Relaxed point defects in Zn2SiO4 (R-3)

Each is one defect in a periodic cell, named by the atoms that it adds and removes. Nearby atoms may have rearranged, and its site needn't be the most stable one. Unless it was free, the lattice is the bulk crystal's, which may come from another functional.

Ag in place of one Zn atom (AgO48Si12Zn23, charge -1), relaxed in r2SCAN:
84
Lattice="6.9719 -4.0252 6.1921 -6.9719 -4.0252 6.1921 0 -8.0504 -6.1921" pbc="T T T"
O 2.27 -9.32 -3.868
Zn -1.691 -10.332 -2.33
Zn 2.838 -8.312 -2.314
Ag -1.116 -5.569 -2.24
Zn 1.18 -10.647 -0.802
Zn 1.72 -5.742 -0.828
Zn -2.853 -7.784 -0.745
O 2.308 -9.028 -0.563
O -2.025 -9.587 -0.548
O -0.069 -5.336 -0.281
O 4.465 -8.11 0.739
Zn -1.592 -2.345 0.711
Zn -4.157 -12.323 0.764
O -2.257 -11.907 0.797
O 0.042 -10.661 0.758
Si -1.578 -10.426 0.779
Zn 5.712 -9.595 0.845
Si 2.841 -8.243 0.779
O -2.155 -6.782 0.761
O 2.277 -6.71 0.787
O -2.204 -4.171 0.794
O -4.798 -10.498 0.916
Si -1.193 -5.451 0.852
O 4.592 -11.187 0.98
O 0.344 -2.432 0.958
O -1.921 -9.6 2.141
O -6.834 -9.359 2.084
O 2.32 -8.994 2.124
O 2.402 -12.099 2.219
Si -5.268 -9.67 2.243
O -2.367 -1.459 2.24
Si 4.03 -11.999 2.282
Zn 1.209 -10.583 2.307
O -4.564 -8.196 2.328
Zn -2.676 -7.805 2.32
Zn 1.534 -5.733 2.293
O -0.399 -5.534 2.277
O 2.15 -3.881 2.322
Si 1.229 -2.535 2.314
O -4.641 -5.037 2.537
O -0.336 -13.636 2.574
O -4.887 -10.53 3.6
O 0.278 -2.478 3.648
O 4.501 -11.327 3.65
O 4.598 -7.684 3.816
Si 5.401 -6.308 3.841
Si -1.289 -13.557 3.901
O -2.188 -12.196 3.876
Zn -1.574 -10.362 3.892
Zn 2.801 -8.252 3.874
Si -4.169 -4.233 3.883
O -2.552 -4.039 3.913
O 1.873 -6.522 4.047
Zn -1.252 -5.458 3.983
O 0.363 -10.542 4.056
O -2.264 -7.12 4.086
O 5.086 -5.476 5.211
O -4.662 -4.999 5.231
O -0.401 -13.679 5.25
Zn 1.536 -13.79 5.422
Si 1.254 -10.604 5.418
O -2.221 -9.381 5.435
O 2.287 -9.337 5.407
O -4.432 -7.995 5.409
Si -2.817 -7.857 5.422
Zn -5.788 -6.616 5.399
Si 1.559 -5.699 5.409
O 2.257 -4.225 5.381
Zn 4.145 -3.797 5.41
O 2.164 -11.952 5.457
O -0.047 -5.413 5.486
O 0.306 -10.521 6.746
O 2.009 -6.563 6.725
O -2.338 -7.044 6.759
Zn -1.652 -10.388 7.003
Zn 2.838 -8.344 6.977
Zn -1.194 -5.47 7.03
Zn 1.196 -10.701 8.486
Zn -2.884 -7.756 8.499
Zn 1.602 -5.807 8.486
O -1.938 -9.453 8.695
O 0.042 -10.632 10.032
O 2.161 -6.754 10.071
O -2.371 -6.732 10.066

Ag in place of one Zn atom (AgO48Si12Zn23, charge +1), relaxed in r2SCAN:
84
Lattice="6.9719 -4.0252 6.1921 -6.9719 -4.0252 6.1921 0 -8.0504 -6.1921" pbc="T T T"
O 0.075 -5.849 -3.974
O 2.275 -9.328 -3.866
O -2.186 -9.285 -3.813
Zn -1.688 -10.407 -2.301
Zn 2.894 -8.388 -2.29
Zn 1.164 -10.619 -0.795
Zn -2.761 -7.679 -0.836
Zn 1.645 -5.789 -0.778
O -2.054 -9.53 -0.579
O 2.409 -9.088 -0.524
O -0.238 -5.419 -0.487
Zn -4.162 -12.383 0.733
O -2.282 -11.888 0.724
Zn 5.806 -9.591 0.694
O 0.005 -10.622 0.756
Si -1.62 -10.393 0.751
Si 2.87 -8.281 0.824
O -2.267 -6.712 0.76
O 2.303 -6.747 0.787
Si -1.227 -5.433 0.799
Zn -1.573 -2.258 0.842
O 4.614 -11.103 0.927
O -4.847 -10.546 0.922
O 4.51 -8.149 0.921
O -2.182 -4.1 0.854
O 0.36 -2.483 0.955
O -2.019 -9.592 2.115
O 2.291 -9.014 2.158
O -0.352 -5.564 2.171
O 2.519 -12.024 2.347
Si 4.133 -11.812 2.302
Zn 1.173 -10.63 2.301
Si -5.241 -9.817 2.317
O -4.734 -8.273 2.347
Zn -2.809 -7.806 2.272
Zn 1.58 -5.718 2.277
O 2.196 -3.883 2.329
Si 1.247 -2.555 2.321
O -0.269 -13.554 2.508
O -4.707 -5.057 2.527
O 4.912 -5.555 2.567
Ag 5.814 -9.056 3.545
O 4.595 -10.885 3.598
O 0.285 -2.514 3.647
O -4.804 -10.59 3.677
O 6.825 -6.983 3.789
Si -1.197 -13.539 3.852
O -2.146 -12.215 3.898
Zn -1.597 -10.351 3.857
Zn 2.556 -8.29 3.91
Si 5.28 -6.335 3.936
Zn -1.227 -5.534 3.894
Si -4.181 -4.261 3.866
O -2.556 -4.109 3.883
O -2.345 -7.131 4.037
O 1.974 -6.456 4.043
O 0.345 -10.573 4.061
O 4.439 -7.747 4.183
O -0.273 -13.625 5.196
O -4.747 -5.028 5.193
O 5.161 -5.443 5.265
Zn 1.681 -13.766 5.386
O 2.255 -11.917 5.419
Si 1.226 -10.648 5.428
O -2.203 -9.377 5.43
O -4.46 -8.052 5.402
Si -2.84 -7.868 5.4
Zn -5.798 -6.68 5.4
Si 1.588 -5.664 5.415
O -0.03 -5.444 5.423
O 2.269 -4.182 5.42
Zn 4.143 -3.752 5.38
O 2.15 -9.302 5.487
O -2.347 -7.039 6.729
O 2.072 -6.51 6.731
O 0.259 -10.711 6.757
Zn -1.679 -10.383 6.979
Zn 2.864 -8.319 6.989
Zn -1.185 -5.447 6.973
Zn 1.181 -10.674 8.474
Zn -2.845 -7.747 8.478
Zn 1.679 -5.734 8.48
O -2.217 -6.773 10.031
O 2.222 -6.753 10.037

Ag in place of one Zn atom (AgO48Si12Zn23, charge +3), loosely relaxed in r2SCAN:
84
Lattice="6.9719 -4.0252 6.1921 -6.9719 -4.0252 6.1921 0 -8.0504 -6.1921" pbc="T T T"
O -2.247 -9.318 -3.823
O 2.199 -9.304 -3.822
O 0.508 -6.61 -3.102
Ag -0.887 -5.257 -2.552
Zn -1.702 -10.346 -2.287
Zn 3.041 -8.838 -2.204
Zn -2.804 -7.659 -0.828
Zn 1.03 -10.654 -0.67
Zn 1.757 -5.669 -0.672
O -2.226 -9.565 -0.538
O 2.315 -9.106 -0.468
O -0.124 -5.282 -0.472
Zn 5.602 -9.555 0.511
Zn -4.271 -12.42 0.739
O -2.353 -12.003 0.673
Si -1.821 -10.478 0.749
O -2.156 -6.671 0.702
Si 2.816 -8.258 0.844
O 4.458 -8.108 0.849
O 2.276 -6.719 0.812
Si -1.167 -5.352 0.777
O -2.178 -4.077 0.796
Zn -1.588 -2.232 0.827
O 4.706 -11.161 0.916
O -4.885 -10.505 0.855
O -0.198 -10.488 0.909
O 0.341 -2.474 0.985
O -2.645 -9.845 2.143
Si -4.334 -9.663 2.09
O 2.283 -8.979 2.188
O -4.614 -8.104 2.184
O -0.329 -5.472 2.168
O 2.512 -11.973 2.297
Si 4.137 -11.823 2.295
Zn 1.174 -10.579 2.307
O 2.186 -3.873 2.341
Zn -3.061 -6.931 2.367
Zn 1.587 -5.724 2.354
Si 1.201 -2.57 2.362
O -0.266 -13.588 2.483
O 4.959 -5.566 2.54
O -4.475 -5.23 2.522
O -5.082 -10.389 3.507
O 4.623 -10.928 3.592
O 0.258 -2.55 3.709
Si -1.184 -13.544 3.813
O -2.135 -12.206 3.872
Zn -1.591 -10.349 3.874
Zn 2.701 -8.301 3.94
O 4.622 -7.901 3.938
Si 5.343 -6.411 3.876
Zn -1.121 -5.408 3.931
Si -4.134 -4.283 3.866
O -2.524 -4.072 3.898
O 0.31 -10.52 4.04
O -2.222 -7.056 4.064
O 2.073 -6.457 4.083
O -0.283 -13.644 5.171
O 5.087 -5.545 5.212
O -4.735 -5.03 5.179
Zn 1.675 -13.777 5.291
O -4.434 -7.97 5.257
O 2.216 -11.916 5.351
Si 1.21 -10.629 5.397
O -2.29 -9.384 5.374
Si -2.813 -7.826 5.369
Zn -5.833 -6.642 5.423
Si 1.64 -5.655 5.437
Zn 4.152 -3.832 5.363
O 2.171 -9.312 5.489
O 0.024 -5.426 5.462
O 2.258 -4.14 5.466
O 0.223 -10.697 6.713
O -2.34 -7.094 6.748
O 2.112 -6.503 6.751
Zn -1.711 -10.341 6.945
Zn 2.872 -8.283 6.965
Zn -1.192 -5.517 6.957
Zn 1.063 -10.622 8.436
Zn -2.851 -7.797 8.493
Zn 1.703 -5.696 8.466
O -0.04 -10.933 9.995
O 2.167 -6.828 9.959
O -2.321 -6.697 10.041

Ag in place of one Zn atom (AgO48Si12Zn23, atomic moments summing to 0.9 μB), relaxed in r2SCAN:
84
Lattice="6.9719 -4.0252 6.1921 -6.9719 -4.0252 6.1921 0 -8.0504 -6.1921" pbc="T T T"
O 0.112 -5.824 -4.039
O -2.258 -9.357 -3.86
O 2.279 -9.328 -3.867
Zn -1.68 -10.38 -2.316
Zn 2.891 -8.37 -2.297
Zn 1.168 -10.631 -0.794
Zn -2.792 -7.722 -0.813
Zn 1.661 -5.779 -0.809
O -2.035 -9.553 -0.571
O 2.387 -9.077 -0.537
O -0.211 -5.436 -0.46
Zn -4.141 -12.374 0.743
Zn 5.777 -9.61 0.739
O -2.256 -11.897 0.758
O 0.022 -10.625 0.76
Si -1.604 -10.401 0.764
Si 2.867 -8.271 0.808
O -2.258 -6.733 0.762
O 2.296 -6.738 0.775
Si -1.224 -5.451 0.8
O -2.181 -4.121 0.829
Zn -1.583 -2.278 0.795
O -4.741 -10.522 0.903
O 4.502 -8.136 0.867
O 4.571 -11.117 0.952
O 0.356 -2.47 0.958
O -1.983 -9.585 2.125
O 2.302 -9.002 2.149
O -0.369 -5.565 2.186
O 2.464 -12.056 2.307
Si 4.085 -11.868 2.31
Zn 1.185 -10.61 2.31
Si -5.234 -9.802 2.273
O -4.715 -8.256 2.338
Zn -2.801 -7.81 2.282
Zn 1.564 -5.728 2.271
O 2.179 -3.887 2.326
Si 1.244 -2.55 2.317
O -0.29 -13.603 2.529
O -4.669 -5.049 2.524
O 4.95 -5.512 2.556
O 4.558 -11.032 3.625
O -4.792 -10.574 3.646
Ag 5.82 -9.153 3.621
O 0.29 -2.497 3.648
Si -1.223 -13.549 3.869
O -2.146 -12.207 3.893
Zn -1.593 -10.348 3.869
Zn 2.647 -8.275 3.902
Si 5.334 -6.298 3.931
Zn -1.235 -5.523 3.908
Si -4.163 -4.252 3.866
O -2.541 -4.085 3.886
O -2.343 -7.127 4.049
O 1.896 -6.486 4.032
O 0.345 -10.564 4.065
O 4.468 -7.667 4.135
O -0.309 -13.654 5.213
O -4.697 -5.017 5.203
O 5.164 -5.401 5.265
Zn 1.645 -13.784 5.4
O 2.218 -11.934 5.436
Si 1.231 -10.638 5.429
O -2.209 -9.373 5.435
O -4.465 -8.035 5.414
Si -2.847 -7.864 5.409
Zn -5.799 -6.637 5.394
Si 1.562 -5.68 5.402
O -0.052 -5.431 5.44
O 2.256 -4.203 5.397
Zn 4.131 -3.751 5.397
O 2.193 -9.318 5.46
O -2.354 -7.039 6.738
O 2.038 -6.533 6.718
O 0.271 -10.649 6.761
Zn -1.673 -10.378 6.996
Zn 2.864 -8.325 6.973
Zn -1.187 -5.461 6.993
Zn 1.179 -10.666 8.491
Zn -2.859 -7.753 8.486
Zn 1.658 -5.766 8.478
O -0.062 -10.833 10.025
O 2.209 -6.758 10.043
O -2.281 -6.75 10.042

Ag in place of one Zn atom (AgO48Si12Zn23, charge +2, atomic moments summing to 0.9 μB), loosely relaxed in r2SCAN:
84
Lattice="6.9719 -4.0252 6.1921 -6.9719 -4.0252 6.1921 0 -8.0504 -6.1921" pbc="T T T"
O -2.318 -9.393 -3.859
O 2.221 -9.311 -3.836
O 0.655 -6.734 -3.081
Ag -0.821 -5.349 -2.621
Zn -1.691 -10.331 -2.299
Zn 2.961 -8.662 -2.224
Zn -2.823 -7.675 -0.827
Zn 1.044 -10.649 -0.676
Zn 1.731 -5.664 -0.695
O -2.201 -9.572 -0.545
O 2.277 -9.068 -0.491
O -0.135 -5.316 -0.478
Zn 5.594 -9.581 0.62
Zn -4.24 -12.413 0.742
O -2.326 -11.993 0.697
Si -1.794 -10.467 0.748
O -2.16 -6.701 0.709
O -4.83 -10.498 0.847
Si 2.81 -8.239 0.823
O 4.448 -8.094 0.769
O 2.273 -6.701 0.807
Si -1.168 -5.38 0.762
O -2.186 -4.106 0.773
Zn -1.602 -2.261 0.79
O 4.682 -11.196 0.935
O -0.173 -10.479 0.906
O 0.33 -2.452 0.988
O -2.599 -9.813 2.132
Si -4.297 -9.68 2.109
O 2.306 -8.972 2.172
O -4.627 -8.128 2.223
O -0.346 -5.482 2.169
O 2.472 -11.997 2.277
Si 4.103 -11.88 2.307
Zn 1.192 -10.56 2.31
O 2.166 -3.872 2.34
Zn -3.07 -6.946 2.363
Zn 1.574 -5.728 2.354
Si 1.201 -2.557 2.358
O -0.289 -13.598 2.533
O 4.952 -5.519 2.521
O -4.457 -5.223 2.52
O -4.901 -10.475 3.524
O 4.613 -11.045 3.603
O 0.265 -2.523 3.707
O 4.686 -7.871 3.812
Si -1.223 -13.543 3.857
O -2.158 -12.193 3.867
Zn -1.587 -10.348 3.886
Zn 2.805 -8.284 3.923
Si 5.355 -6.384 3.852
Zn -1.137 -5.404 3.926
Si -4.126 -4.279 3.867
O -2.52 -4.05 3.896
O 0.314 -10.508 4.039
O -2.246 -7.043 4.071
O 2.027 -6.476 4.084
O -0.328 -13.633 5.224
O 4.997 -5.567 5.206
O -4.688 -5.032 5.191
Zn 1.631 -13.782 5.304
O -4.44 -7.964 5.287
O 2.187 -11.927 5.375
Si 1.221 -10.613 5.394
O -2.276 -9.364 5.376
Si -2.821 -7.816 5.38
Zn -5.829 -6.619 5.428
Si 1.609 -5.67 5.435
Zn 4.131 -3.834 5.369
O 2.218 -9.321 5.452
O -0.008 -5.424 5.469
O 2.233 -4.156 5.468
O 0.238 -10.632 6.713
O -2.352 -7.076 6.757
O 2.057 -6.528 6.753
Zn -1.712 -10.331 6.956
Zn 2.865 -8.29 6.954
Zn -1.187 -5.518 6.992
Zn 1.059 -10.628 8.445
Zn -2.872 -7.773 8.507
Zn 1.674 -5.712 8.474
O 0.005 -10.719 10.026
O 2.142 -6.837 9.973
O -2.336 -6.705 10.066
